Relaxed structures from a DFT study of the coincidence interface of Rh(111) with N-terminated wurtzite AlN(000-1)

They can include metastable forms and reference structures, such as a clean host or a free molecule. Learned potentials proposed many of the starting structures, and made any amorphous part.

A slab (Al36N36Rh84), relaxed in r2SCAN with the first 30 atoms held:
156
Lattice="8.0621 4.6547 0 -8.0621 4.6547 0 0 0 36.5407" pbc="T T F"
N -0.891 1.541 16.054
N -3.59 3.099 16.054
N 1.785 3.099 16.054
N -6.266 4.657 16.054
N -0.891 4.657 16.054
N 4.484 4.657 16.054
N -3.579 6.196 16.054
N 1.796 6.196 16.054
N -0.902 7.754 16.054
Al -2.676 1.566 16.684
Al 2.699 1.566 16.684
Al -0.02 3.099 16.684
Al 5.354 3.099 16.684
Al -2.676 4.632 16.684
Al 2.699 4.632 16.684
Al 0.011 6.221 16.684
Al 2.667 7.753 16.684
Al 0.012 9.287 16.684
Rh -1.791 3.099 19.028
Rh 3.584 3.099 19.028
Rh 0.897 7.754 19.028
Rh -0.451 0.774 19.077
Rh -4.474 3.101 19.077
Rh 0.9 3.101 19.077
Rh -5.821 5.422 19.077
Rh -3.138 5.428 19.077
Rh -0.447 5.422 19.077
Rh 2.237 5.428 19.077
Rh 4.928 5.422 19.077
Rh -1.787 7.756 19.077
Rh -1.791 3.099 5.972
Rh 3.584 3.099 5.972
Rh 0.897 7.754 5.972
Rh -0.254 0.437 6.656
Rh -4.865 3.099 6.656
Rh 0.51 3.099 6.656
Rh -2.941 5.092 6.656
Rh 2.434 5.092 6.656
Rh -5.628 5.761 6.656
Rh -0.254 5.761 6.656
Rh 5.121 5.761 6.656
Rh -2.177 7.754 6.656
N -0.011 0.016 8.634
N -5.35 3.099 8.634
N 0.024 3.099 8.634
N -2.698 4.671 8.634
N 2.677 4.671 8.634
N -5.385 6.182 8.634
N -0.011 6.182 8.634
N 5.364 6.182 8.634
N -2.663 7.754 8.634
Al -0.903 1.562 9.159
Al -3.565 3.099 9.159
Al 1.81 3.099 9.159
Al -6.278 4.636 9.159
Al -0.903 4.636 9.159
Al 4.471 4.636 9.159
Al -3.591 6.217 9.159
Al 1.784 6.217 9.159
Al -0.878 7.754 9.159
N -0.898 1.553 11.067
N -3.575 3.099 11.067
N 1.8 3.099 11.067
N -6.273 4.644 11.067
N -0.898 4.644 11.067
N 4.476 4.644 11.067
N -3.586 6.208 11.067
N 1.789 6.208 11.067
N -0.888 7.754 11.067
Al 0.004 3.099 11.659
Al -2.688 4.653 11.659
Al 2.687 4.653 11.659
Al -5.375 6.2 11.659
Al 0 6.2 11.659
Al 5.374 6.2 11.659
Al -2.684 7.754 11.659
Al 2.691 7.754 11.659
Al 0 9.307 11.659
N 0.001 3.099 13.558
N -2.686 4.651 13.558
N 2.688 4.651 13.558
N -5.374 6.202 13.558
N 0.001 6.202 13.558
N 5.376 6.202 13.558
N -2.686 7.754 13.558
N 2.688 7.754 13.558
N 0.001 9.305 13.558
Al -0.894 1.546 14.152
Al -3.584 3.099 14.152
Al 1.791 3.099 14.152
Al -6.269 4.652 14.152
Al -0.894 4.652 14.152
Al 4.481 4.652 14.152
Al -3.581 6.2 14.152
Al 1.793 6.2 14.152
Al -0.897 7.754 14.152
Rh -3.123 2.309 21.253
Rh -0.44 2.341 21.253
Rh 2.252 2.309 21.253
Rh -7.184 4.648 21.253
Rh -1.809 4.648 21.253
Rh 3.566 4.648 21.253
Rh -4.478 4.651 21.266
Rh 0.897 4.651 21.266
Rh 6.272 4.651 21.266
Rh -3.128 6.995 21.253
Rh -0.435 6.963 21.253
Rh 2.247 6.995 21.253
Rh -1.782 1.548 23.443
Rh 0.897 1.547 23.439
Rh -5.826 3.882 23.443
Rh -3.138 3.867 23.443
Rh -0.452 3.882 23.443
Rh 2.237 3.867 23.443
Rh 4.923 3.882 23.443
Rh -4.47 6.203 23.443
Rh -1.791 6.202 23.439
Rh 0.905 6.203 23.443
Rh 3.584 6.202 23.439
Rh -0.451 8.522 23.443
Rh -0.447 0.773 25.645
Rh -4.476 3.098 25.645
Rh -1.791 3.099 25.645
Rh 0.898 3.098 25.645
Rh 3.584 3.099 25.645
Rh -5.823 5.425 25.645
Rh -3.134 5.428 25.645
Rh -0.448 5.425 25.645
Rh 2.24 5.428 25.645
Rh 4.927 5.425 25.645
Rh -1.789 7.753 25.645
Rh 0.897 7.754 25.645
Rh -3.134 2.324 27.821
Rh -0.447 2.323 27.821
Rh 2.24 2.324 27.821
Rh -7.165 4.65 27.821
Rh -4.478 4.651 27.821
Rh -1.79 4.65 27.821
Rh 0.897 4.651 27.821
Rh 3.584 4.65 27.821
Rh 6.272 4.651 27.821
Rh -3.135 6.978 27.821
Rh -0.447 6.978 27.821
Rh 2.24 6.978 27.821
Rh -1.791 1.548 29.974
Rh 0.897 1.547 29.974
Rh -5.822 3.874 29.974
Rh -3.134 3.875 29.974
Rh -0.447 3.874 29.974
Rh 2.241 3.875 29.974
Rh 4.928 3.874 29.974
Rh -4.478 6.202 29.974
Rh -1.791 6.202 29.974
Rh 0.896 6.202 29.974
Rh 3.584 6.202 29.974
Rh -0.446 8.529 29.974

A periodic cell (Al36N36Rh84), relaxed in r2SCAN with the first 30 atoms held:
156
Lattice="8.0621 4.6547 0 -8.0621 4.6547 0 0 0 25.6194" pbc="T T T"
Rh -0.451 0.774 1.24
Rh -4.474 3.101 1.24
Rh -1.791 3.099 1.191
Rh 0.9 3.101 1.24
Rh 3.584 3.099 1.191
Rh -5.822 5.422 1.24
Rh -3.138 5.428 1.24
Rh -0.447 5.422 1.24
Rh 2.237 5.428 1.24
Rh 4.928 5.422 1.24
Rh -1.787 7.756 1.24
Rh 0.897 7.754 1.191
N -0.891 1.541 23.836
N -3.59 3.099 23.836
N 1.785 3.099 23.836
N -6.266 4.657 23.836
N -0.891 4.657 23.836
N 4.484 4.657 23.836
N -3.579 6.196 23.836
N 1.796 6.196 23.836
N -0.902 7.754 23.836
Al -2.676 1.566 24.466
Al 2.699 1.566 24.466
Al -0.02 3.099 24.466
Al 5.354 3.099 24.466
Al -2.676 4.632 24.466
Al 2.699 4.632 24.466
Al 0.011 6.221 24.466
Al 2.667 7.753 24.466
Al 0.012 9.287 24.466
Rh -3.122 2.309 3.417
Rh -0.44 2.341 3.417
Rh 2.252 2.309 3.417
Rh -7.184 4.647 3.417
Rh -1.809 4.647 3.417
Rh 3.565 4.647 3.417
Rh -4.478 4.65 3.43
Rh 0.897 4.65 3.43
Rh 6.271 4.65 3.43
Rh -3.128 6.995 3.417
Rh -0.435 6.963 3.417
Rh 2.247 6.995 3.417
Rh -1.786 1.548 5.606
Rh 0.897 1.547 5.6
Rh -5.825 3.878 5.606
Rh -3.136 3.87 5.606
Rh -0.45 3.878 5.606
Rh 2.239 3.87 5.606
Rh 4.925 3.878 5.606
Rh -4.473 6.203 5.606
Rh -1.791 6.202 5.6
Rh 0.901 6.203 5.606
Rh 3.584 6.202 5.6
Rh -0.449 8.525 5.606
Rh -0.446 0.773 7.802
Rh -4.478 3.097 7.802
Rh -1.791 3.099 7.801
Rh 0.897 3.097 7.802
Rh 3.584 3.099 7.801
Rh -5.823 5.427 7.802
Rh -3.133 5.427 7.802
Rh -0.448 5.427 7.802
Rh 2.242 5.427 7.802
Rh 4.926 5.427 7.802
Rh -1.79 7.752 7.802
Rh 0.897 7.754 7.801
Rh -3.138 2.327 9.993
Rh -0.449 2.318 9.993
Rh 2.237 2.327 9.993
Rh -7.16 4.651 9.993
Rh -4.478 4.65 10.006
Rh -1.786 4.651 9.993
Rh 0.897 4.65 10.006
Rh 3.589 4.651 9.993
Rh 6.271 4.65 10.006
Rh -3.136 6.973 9.993
Rh -0.45 6.982 9.993
Rh 2.239 6.973 9.993
Rh -1.76 1.543 12.185
Rh 0.897 1.547 12.203
Rh -5.833 3.903 12.185
Rh -3.153 3.85 12.185
Rh -0.459 3.903 12.185
Rh 2.221 3.85 12.185
Rh 4.916 3.903 12.185
Rh -4.447 6.198 12.185
Rh -1.791 6.202 12.203
Rh 0.927 6.198 12.185
Rh 3.584 6.202 12.203
Rh -0.466 8.505 12.185
Rh -1.791 3.099 14.282
Rh 3.584 3.099 14.282
Rh 0.897 7.754 14.282
Rh -0.386 0.668 14.384
Rh -4.598 3.098 14.384
Rh 0.776 3.098 14.384
Rh -3.073 5.322 14.384
Rh 2.301 5.322 14.384
Rh -5.762 5.531 14.384
Rh -0.388 5.531 14.384
Rh 4.987 5.531 14.384
Rh -1.911 7.753 14.384
N -0.008 0.014 16.405
N -5.353 3.097 16.405
N 0.021 3.097 16.405
N -2.695 4.669 16.405
N 2.68 4.669 16.405
N -5.386 6.185 16.405
N -0.011 6.185 16.405
N 5.364 6.185 16.405
N -2.666 7.752 16.405
Al -0.899 1.553 16.945
Al -3.576 3.1 16.945
Al 1.799 3.1 16.945
Al -6.272 4.644 16.945
Al -0.897 4.644 16.945
Al 4.478 4.644 16.945
Al -3.587 6.207 16.945
Al 1.788 6.207 16.945
Al -0.888 7.755 16.945
N -0.899 1.553 18.854
N -3.575 3.099 18.854
N 1.8 3.099 18.854
N -6.273 4.644 18.854
N -0.898 4.644 18.854
N 4.477 4.644 18.854
N -3.586 6.208 18.854
N 1.789 6.208 18.854
N -0.888 7.754 18.854
Al 0.003 3.099 19.439
Al -2.688 4.653 19.439
Al 2.687 4.653 19.439
Al -5.375 6.2 19.439
Al 0 6.2 19.439
Al 5.374 6.2 19.439
Al -2.684 7.753 19.439
Al 2.691 7.753 19.439
Al 0 9.307 19.439
N 0.001 3.099 21.342
N -2.686 4.65 21.342
N 2.688 4.65 21.342
N -5.374 6.202 21.342
N 0.001 6.202 21.342
N 5.376 6.202 21.342
N -2.687 7.754 21.342
N 2.688 7.754 21.342
N 0.001 9.305 21.342
Al -0.894 1.546 21.93
Al -3.584 3.099 21.93
Al 1.791 3.099 21.93
Al -6.269 4.652 21.93
Al -0.894 4.652 21.93
Al 4.481 4.652 21.93
Al -3.581 6.2 21.93
Al 1.793 6.2 21.93
Al -0.897 7.754 21.93

A slab (Al36N36Rh84, net moment 9.2 μB), relaxed in r2SCAN with the first 30 atoms held:
156
Lattice="8.0621 4.6547 0 -8.0621 4.6547 0 0 0 36.5987" pbc="T T F"
N -0.891 1.541 13.932
N -3.59 3.099 13.932
N 1.785 3.099 13.932
N -6.266 4.657 13.932
N -0.891 4.657 13.932
N 4.484 4.657 13.932
N -3.579 6.196 13.932
N 1.796 6.196 13.932
N -0.902 7.754 13.932
Al -2.676 1.566 14.561
Al 2.699 1.566 14.561
Al -0.02 3.099 14.561
Al 5.354 3.099 14.561
Al -2.676 4.632 14.561
Al 2.699 4.632 14.561
Al 0.012 6.221 14.561
Al 2.667 7.753 14.561
Al 0.012 9.287 14.561
Rh -1.791 3.099 16.905
Rh 3.584 3.099 16.905
Rh 0.897 7.754 16.905
Rh -0.451 0.774 16.955
Rh -4.474 3.101 16.955
Rh 0.9 3.101 16.955
Rh -5.821 5.422 16.955
Rh -3.138 5.428 16.955
Rh -0.447 5.422 16.955
Rh 2.237 5.428 16.955
Rh 4.928 5.422 16.955
Rh -1.787 7.756 16.955
N 0.001 3.099 6.539
N -2.686 7.754 6.539
N 2.688 7.754 6.539
N -2.686 4.65 6.706
N 2.688 4.65 6.706
N -5.374 6.202 6.706
N 0.001 6.202 6.706
N 5.376 6.202 6.706
N 0.001 9.305 6.706
Al -0.857 1.612 7.037
Al -3.657 3.099 7.037
Al 1.718 3.099 7.037
Al -6.232 4.586 7.037
Al -0.858 4.586 7.037
Al 4.517 4.586 7.037
Al -3.545 6.266 7.037
Al 1.83 6.266 7.037
Al -0.969 7.754 7.037
N -0.9 1.537 8.982
N -3.571 3.099 8.982
N 1.804 3.099 8.982
N -6.275 4.661 8.982
N -0.9 4.661 8.982
N 4.475 4.661 8.982
N -3.588 6.192 8.982
N 1.787 6.192 8.982
N -0.884 7.754 8.982
Al 0.001 3.099 9.51
Al -2.686 4.65 9.54
Al 2.689 4.65 9.54
Al -5.373 6.203 9.54
Al 0.001 6.203 9.54
Al 5.376 6.203 9.54
Al -2.687 7.754 9.51
Al 2.688 7.754 9.51
Al 0.001 9.305 9.54
N 0 3.099 11.439
N -2.688 7.754 11.439
N 2.687 7.754 11.439
N -2.686 4.649 11.454
N 2.689 4.649 11.454
N -5.373 6.203 11.454
N 0.002 6.203 11.454
N 5.376 6.203 11.454
N 0.002 9.304 11.454
Al -0.893 1.547 12.014
Al -3.586 3.099 12.014
Al 1.788 3.099 12.014
Al -6.267 4.651 12.014
Al -0.892 4.651 12.014
Al 4.482 4.651 12.014
Al -3.58 6.201 12.014
Al 1.795 6.201 12.014
Al -0.899 7.754 12.014
Rh -3.122 2.308 19.131
Rh -0.44 2.341 19.131
Rh 2.253 2.308 19.131
Rh -7.185 4.648 19.131
Rh -1.81 4.648 19.131
Rh 3.565 4.648 19.131
Rh -4.478 4.65 19.143
Rh 0.897 4.65 19.143
Rh 6.272 4.65 19.143
Rh -3.127 6.996 19.131
Rh -0.435 6.962 19.131
Rh 2.248 6.996 19.131
Rh -1.783 1.548 21.319
Rh 0.897 1.547 21.314
Rh -5.826 3.881 21.319
Rh -3.137 3.868 21.319
Rh -0.451 3.881 21.319
Rh 2.237 3.868 21.319
Rh 4.924 3.881 21.319
Rh -4.47 6.203 21.319
Rh -1.791 6.202 21.314
Rh 0.904 6.203 21.319
Rh 3.584 6.202 21.314
Rh -0.45 8.523 21.319
Rh -0.447 0.773 23.515
Rh -4.477 3.098 23.515
Rh -1.791 3.099 23.515
Rh 0.898 3.098 23.515
Rh 3.584 3.099 23.515
Rh -5.823 5.426 23.515
Rh -3.134 5.427 23.515
Rh -0.448 5.426 23.515
Rh 2.241 5.427 23.515
Rh 4.927 5.426 23.515
Rh -1.79 7.753 23.515
Rh 0.897 7.754 23.515
Rh -3.134 2.323 25.718
Rh -0.447 2.323 25.718
Rh 2.24 2.323 25.718
Rh -7.165 4.651 25.718
Rh -4.478 4.651 25.718
Rh -1.79 4.651 25.718
Rh 0.897 4.651 25.718
Rh 3.584 4.651 25.718
Rh 6.272 4.651 25.718
Rh -3.134 6.978 25.718
Rh -0.447 6.978 25.718
Rh 2.241 6.978 25.718
Rh -1.791 1.547 27.897
Rh 0.897 1.547 27.898
Rh -5.821 3.874 27.897
Rh -3.134 3.875 27.897
Rh -0.447 3.874 27.897
Rh 2.241 3.875 27.897
Rh 4.928 3.874 27.897
Rh -4.479 6.202 27.897
Rh -1.791 6.202 27.898
Rh 0.896 6.202 27.897
Rh 3.584 6.202 27.898
Rh -0.447 8.53 27.897
Rh -0.447 0.772 30.049
Rh -4.478 3.099 30.049
Rh -1.791 3.099 30.049
Rh 0.897 3.099 30.049
Rh 3.584 3.099 30.049
Rh -5.822 5.426 30.049
Rh -3.134 5.426 30.049
Rh -0.447 5.426 30.049
Rh 2.241 5.426 30.049
Rh 4.928 5.426 30.049
Rh -1.791 7.754 30.049
Rh 0.897 7.754 30.049

A periodic cell (Al72N72Rh84), relaxed in r2SCAN with the first 30 atoms held:
228
Lattice="8.0621 4.6547 0 -8.0621 4.6547 0 0 0 35.5833" pbc="T T T"
Rh -0.451 0.774 1.24
Rh -4.474 3.101 1.24
Rh -1.791 3.099 1.19
Rh 0.9 3.101 1.24
Rh 3.584 3.099 1.19
Rh -5.822 5.422 1.24
Rh -3.138 5.428 1.24
Rh -0.447 5.422 1.24
Rh 2.237 5.428 1.24
Rh 4.928 5.422 1.24
Rh -1.787 7.756 1.24
Rh 0.897 7.754 1.19
N -0.891 1.541 33.801
N -3.59 3.099 33.801
N 1.785 3.099 33.801
N -6.266 4.657 33.801
N -0.891 4.657 33.801
N 4.484 4.657 33.801
N -3.579 6.196 33.801
N 1.796 6.196 33.801
N -0.902 7.754 33.801
Al -2.676 1.566 34.43
Al 2.699 1.566 34.43
Al -0.02 3.099 34.43
Al 5.354 3.099 34.43
Al -2.676 4.632 34.43
Al 2.699 4.632 34.43
Al 0.011 6.221 34.43
Al 2.667 7.753 34.43
Al 0.012 9.287 34.43
Rh -3.122 2.309 3.417
Rh -0.44 2.341 3.417
Rh 2.252 2.309 3.417
Rh -7.184 4.647 3.417
Rh -1.809 4.647 3.417
Rh 3.566 4.647 3.417
Rh -4.478 4.65 3.43
Rh 0.897 4.65 3.43
Rh 6.271 4.65 3.43
Rh -3.128 6.995 3.417
Rh -0.435 6.963 3.417
Rh 2.247 6.995 3.417
Rh -1.786 1.548 5.607
Rh 0.897 1.547 5.601
Rh -5.825 3.878 5.607
Rh -3.136 3.87 5.607
Rh -0.45 3.878 5.607
Rh 2.239 3.87 5.607
Rh 4.925 3.878 5.607
Rh -4.473 6.203 5.607
Rh -1.791 6.202 5.601
Rh 0.901 6.203 5.607
Rh 3.584 6.202 5.601
Rh -0.449 8.525 5.607
Rh -0.446 0.773 7.803
Rh -4.478 3.097 7.803
Rh -1.791 3.099 7.801
Rh 0.897 3.097 7.803
Rh 3.584 3.099 7.801
Rh -5.823 5.427 7.803
Rh -3.133 5.427 7.803
Rh -0.448 5.427 7.803
Rh 2.242 5.427 7.803
Rh 4.926 5.427 7.803
Rh -1.79 7.752 7.803
Rh 0.897 7.754 7.801
Rh -3.138 2.327 9.994
Rh -0.449 2.318 9.994
Rh 2.237 2.327 9.994
Rh -7.16 4.651 9.994
Rh -4.478 4.65 10.007
Rh -1.786 4.651 9.994
Rh 0.897 4.65 10.007
Rh 3.589 4.651 9.994
Rh 6.271 4.65 10.007
Rh -3.136 6.973 9.994
Rh -0.45 6.982 9.994
Rh 2.239 6.973 9.994
Rh -1.76 1.543 12.186
Rh 0.897 1.547 12.205
Rh -5.833 3.903 12.186
Rh -3.153 3.85 12.186
Rh -0.459 3.903 12.186
Rh 2.222 3.85 12.186
Rh 4.916 3.903 12.186
Rh -4.448 6.198 12.186
Rh -1.791 6.202 12.205
Rh 0.927 6.198 12.186
Rh 3.584 6.202 12.205
Rh -0.466 8.505 12.186
Rh -1.791 3.099 14.284
Rh 3.584 3.099 14.284
Rh 0.897 7.754 14.284
Rh -0.386 0.668 14.385
Rh -4.598 3.098 14.385
Rh 0.776 3.098 14.385
Rh -3.073 5.322 14.385
Rh 2.301 5.322 14.385
Rh -5.762 5.531 14.385
Rh -0.388 5.531 14.385
Rh 4.987 5.531 14.385
Rh -1.911 7.753 14.385
N -0.008 0.015 16.405
N -5.353 3.097 16.405
N 0.022 3.097 16.405
N -2.695 4.669 16.405
N 2.68 4.669 16.405
N -5.386 6.185 16.405
N -0.011 6.185 16.405
N 5.364 6.185 16.405
N -2.666 7.752 16.405
Al -0.899 1.553 16.948
Al -3.576 3.1 16.948
Al 1.799 3.1 16.948
Al -6.272 4.644 16.948
Al -0.897 4.644 16.948
Al 4.478 4.644 16.948
Al -3.587 6.207 16.948
Al 1.788 6.207 16.948
Al -0.888 7.755 16.948
N -0.899 1.554 18.855
N -3.575 3.099 18.855
N 1.8 3.099 18.855
N -6.273 4.644 18.855
N -0.898 4.644 18.855
N 4.476 4.644 18.855
N -3.586 6.208 18.855
N 1.789 6.208 18.855
N -0.888 7.754 18.855
Al 0.004 3.099 19.442
Al -2.688 4.653 19.442
Al 2.687 4.653 19.442
Al -5.375 6.2 19.442
Al -0.001 6.2 19.442
Al 5.374 6.2 19.442
Al -2.684 7.753 19.442
Al 2.691 7.753 19.442
Al 0 9.308 19.442
N 0.002 3.099 21.344
N -2.687 4.652 21.344
N 2.688 4.652 21.344
N -5.374 6.201 21.344
N 0 6.201 21.344
N 5.375 6.201 21.344
N -2.685 7.754 21.344
N 2.69 7.754 21.344
N 0 9.306 21.344
Al -0.895 1.548 21.933
Al -3.582 3.099 21.933
Al 1.793 3.099 21.933
Al -6.27 4.65 21.933
Al -0.895 4.65 21.933
Al 4.48 4.65 21.933
Al -3.583 6.202 21.933
Al 1.792 6.202 21.933
Al -0.894 7.754 21.933
N -0.895 1.548 23.834
N -3.582 3.099 23.834
N 1.793 3.099 23.834
N -6.27 4.65 23.834
N -0.895 4.65 23.834
N 4.48 4.65 23.834
N -3.582 6.202 23.834
N 1.792 6.202 23.834
N -0.895 7.754 23.834
Al 0.001 3.099 24.423
Al -2.686 4.651 24.423
Al 2.688 4.651 24.423
Al -5.374 6.202 24.423
Al 0.001 6.202 24.423
Al 5.376 6.202 24.423
Al -2.686 7.754 24.423
Al 2.688 7.754 24.423
Al 0.001 9.305 24.423
N 0.001 3.099 26.324
N -2.686 4.65 26.324
N 2.688 4.65 26.324
N -5.374 6.202 26.324
N 0.001 6.202 26.324
N 5.376 6.202 26.324
N -2.686 7.754 26.324
N 2.688 7.754 26.324
N 0.001 9.305 26.324
Al -0.895 1.547 26.914
Al -3.582 3.099 26.914
Al 1.792 3.099 26.914
Al -6.27 4.651 26.914
Al -0.895 4.651 26.914
Al 4.48 4.651 26.914
Al -3.582 6.202 26.914
Al 1.793 6.202 26.914
Al -0.895 7.754 26.914
N -0.895 1.547 28.815
N -3.582 3.099 28.815
N 1.792 3.099 28.815
N -6.269 4.651 28.815
N -0.895 4.651 28.815
N 4.48 4.651 28.815
N -3.582 6.202 28.815
N 1.793 6.202 28.815
N -0.895 7.754 28.815
Al 0.001 3.099 29.405
Al -2.686 4.65 29.405
Al 2.688 4.65 29.405
Al -5.374 6.202 29.405
Al 0.001 6.202 29.405
Al 5.376 6.202 29.405
Al -2.687 7.754 29.405
Al 2.688 7.754 29.405
Al 0.001 9.305 29.405
N 0 3.099 31.306
N -2.686 4.649 31.306
N 2.689 4.649 31.306
N -5.373 6.203 31.306
N 0.002 6.203 31.306
N 5.376 6.203 31.306
N -2.688 7.754 31.306
N 2.687 7.754 31.306
N 0.002 9.304 31.306
Al -0.894 1.545 31.896
Al -3.585 3.099 31.896
Al 1.79 3.099 31.896
Al -6.268 4.653 31.896
Al -0.894 4.653 31.896
Al 4.481 4.653 31.896
Al -3.581 6.2 31.896
Al 1.794 6.2 31.896
Al -0.897 7.754 31.896

A slab (Al72N72Rh84, net moment 9.4 μB), relaxed in r2SCAN with the first 30 atoms held:
228
Lattice="8.0621 4.6547 0 -8.0621 4.6547 0 0 0 46.5247" pbc="T T F"
N -0.891 1.541 23.858
N -3.59 3.099 23.858
N 1.785 3.099 23.858
N -6.266 4.657 23.858
N -0.891 4.657 23.858
N 4.484 4.657 23.858
N -3.579 6.196 23.858
N 1.796 6.196 23.858
N -0.902 7.754 23.858
Al -2.676 1.566 24.487
Al 2.699 1.566 24.487
Al -0.02 3.099 24.487
Al 5.354 3.099 24.487
Al -2.676 4.632 24.487
Al 2.699 4.632 24.487
Al 0.012 6.221 24.487
Al 2.667 7.753 24.487
Al 0.012 9.287 24.487
Rh -1.791 3.099 26.831
Rh 3.584 3.099 26.831
Rh 0.897 7.754 26.831
Rh -0.451 0.774 26.881
Rh -4.474 3.101 26.881
Rh 0.9 3.101 26.881
Rh -5.821 5.422 26.881
Rh -3.138 5.428 26.881
Rh -0.447 5.422 26.881
Rh 2.237 5.428 26.881
Rh 4.928 5.422 26.881
Rh -1.787 7.756 26.881
N 0.001 3.099 6.514
N -2.686 7.754 6.514
N 2.688 7.754 6.514
N -2.686 4.651 6.681
N 2.688 4.651 6.681
N -5.374 6.202 6.681
N 0.001 6.202 6.681
N 5.376 6.202 6.681
N 0.001 9.305 6.681
Al -0.858 1.612 7.019
Al -3.657 3.099 7.019
Al 1.718 3.099 7.019
Al -6.232 4.586 7.019
Al -0.858 4.586 7.019
Al 4.517 4.586 7.019
Al -3.545 6.267 7.019
Al 1.83 6.267 7.019
Al -0.969 7.754 7.019
N -0.9 1.538 8.957
N -3.571 3.099 8.957
N 1.804 3.099 8.957
N -6.275 4.66 8.957
N -0.9 4.66 8.957
N 4.475 4.66 8.957
N -3.588 6.193 8.957
N 1.787 6.193 8.957
N -0.884 7.754 8.957
Al 0.001 3.099 9.499
Al -2.686 4.65 9.526
Al 2.688 4.65 9.526
Al -5.374 6.202 9.526
Al 0.001 6.202 9.526
Al 5.376 6.202 9.526
Al -2.686 7.754 9.499
Al 2.688 7.754 9.499
Al 0.001 9.305 9.526
N 0.001 3.099 11.417
N -2.686 4.65 11.433
N 2.688 4.65 11.433
N -5.374 6.202 11.433
N 0.001 6.202 11.433
N 5.376 6.202 11.433
N -2.686 7.754 11.417
N 2.688 7.754 11.417
N 0.001 9.305 11.433
Al -0.894 1.549 12.004
Al -3.584 3.099 12.004
Al 1.791 3.099 12.004
Al -6.268 4.649 12.004
Al -0.894 4.649 12.004
Al 4.481 4.649 12.004
Al -3.581 6.204 12.004
Al 1.794 6.204 12.004
Al -0.897 7.754 12.004
N -0.894 1.549 13.912
N -3.584 3.099 13.912
N 1.791 3.099 13.912
N -6.269 4.649 13.912
N -0.894 4.649 13.912
N 4.481 4.649 13.912
N -3.581 6.203 13.912
N 1.793 6.203 13.912
N -0.896 7.754 13.912
Al 0.001 3.099 14.492
Al -2.686 4.65 14.488
Al 2.688 4.65 14.488
Al -5.374 6.202 14.488
Al 0.001 6.202 14.488
Al 5.376 6.202 14.488
Al -2.686 7.754 14.492
Al 2.688 7.754 14.492
Al 0.001 9.305 14.488
N 0.001 3.099 16.398
N -2.686 4.65 16.396
N 2.688 4.65 16.396
N -5.374 6.202 16.396
N 0.001 6.202 16.396
N 5.376 6.202 16.396
N -2.686 7.754 16.398
N 2.688 7.754 16.398
N 0.001 9.305 16.396
Al -0.895 1.547 16.975
Al -3.582 3.099 16.975
Al 1.793 3.099 16.975
Al -6.27 4.651 16.975
Al -0.895 4.651 16.975
Al 4.48 4.651 16.975
Al -3.582 6.202 16.975
Al 1.792 6.202 16.975
Al -0.895 7.754 16.975
N -0.895 1.547 18.882
N -3.582 3.099 18.882
N 1.793 3.099 18.882
N -6.269 4.651 18.882
N -0.895 4.651 18.882
N 4.48 4.651 18.882
N -3.582 6.202 18.882
N 1.793 6.202 18.882
N -0.895 7.754 18.882
Al 0.001 3.099 19.46
Al -2.686 4.65 19.46
Al 2.689 4.65 19.46
Al -5.374 6.202 19.46
Al 0.001 6.202 19.46
Al 5.376 6.202 19.46
Al -2.687 7.754 19.46
Al 2.688 7.754 19.46
Al 0.001 9.305 19.46
N 0 3.099 21.368
N -2.686 4.649 21.368
N 2.689 4.649 21.368
N -5.373 6.203 21.368
N 0.002 6.203 21.368
N 5.376 6.203 21.368
N -2.688 7.754 21.368
N 2.687 7.754 21.368
N 0.002 9.304 21.368
Al -0.894 1.545 21.946
Al -3.585 3.099 21.946
Al 1.79 3.099 21.946
Al -6.268 4.653 21.946
Al -0.893 4.653 21.946
Al 4.481 4.653 21.946
Al -3.581 6.2 21.946
Al 1.794 6.2 21.946
Al -0.897 7.754 21.946
Rh -3.122 2.308 29.057
Rh -0.44 2.341 29.057
Rh 2.252 2.308 29.057
Rh -7.184 4.648 29.057
Rh -1.809 4.648 29.057
Rh 3.565 4.648 29.057
Rh -4.478 4.651 29.069
Rh 0.897 4.651 29.069
Rh 6.271 4.651 29.069
Rh -3.127 6.996 29.057
Rh -0.435 6.963 29.057
Rh 2.247 6.996 29.057
Rh -1.783 1.548 31.246
Rh 0.897 1.547 31.241
Rh -5.826 3.881 31.245
Rh -3.138 3.868 31.245
Rh -0.451 3.881 31.245
Rh 2.237 3.868 31.245
Rh 4.924 3.881 31.245
Rh -4.471 6.203 31.246
Rh -1.791 6.202 31.241
Rh 0.904 6.203 31.246
Rh 3.584 6.202 31.241
Rh -0.45 8.523 31.245
Rh -0.447 0.772 33.441
Rh -4.477 3.098 33.441
Rh -1.791 3.099 33.441
Rh 0.897 3.098 33.441
Rh 3.584 3.099 33.441
Rh -5.823 5.426 33.441
Rh -3.134 5.427 33.441
Rh -0.448 5.426 33.441
Rh 2.241 5.427 33.441
Rh 4.927 5.426 33.441
Rh -1.79 7.753 33.441
Rh 0.897 7.754 33.441
Rh -3.135 2.323 35.644
Rh -0.447 2.323 35.644
Rh 2.24 2.323 35.644
Rh -7.165 4.651 35.644
Rh -4.478 4.65 35.644
Rh -1.79 4.651 35.644
Rh 0.897 4.65 35.644
Rh 3.584 4.651 35.644
Rh 6.271 4.65 35.644
Rh -3.134 6.978 35.644
Rh -0.447 6.978 35.644
Rh 2.241 6.978 35.644
Rh -1.791 1.547 37.823
Rh 0.897 1.547 37.824
Rh -5.821 3.874 37.823
Rh -3.134 3.875 37.823
Rh -0.447 3.874 37.823
Rh 2.241 3.875 37.823
Rh 4.928 3.874 37.823
Rh -4.479 6.202 37.823
Rh -1.791 6.202 37.824
Rh 0.896 6.202 37.823
Rh 3.584 6.202 37.824
Rh -0.447 8.53 37.823
Rh -0.447 0.772 39.975
Rh -4.478 3.099 39.975
Rh -1.791 3.099 39.975
Rh 0.897 3.099 39.975
Rh 3.584 3.099 39.975
Rh -5.822 5.426 39.975
Rh -3.134 5.426 39.975
Rh -0.447 5.426 39.975
Rh 2.241 5.426 39.975
Rh 4.928 5.426 39.975
Rh -1.791 7.753 39.975
Rh 0.897 7.754 39.975
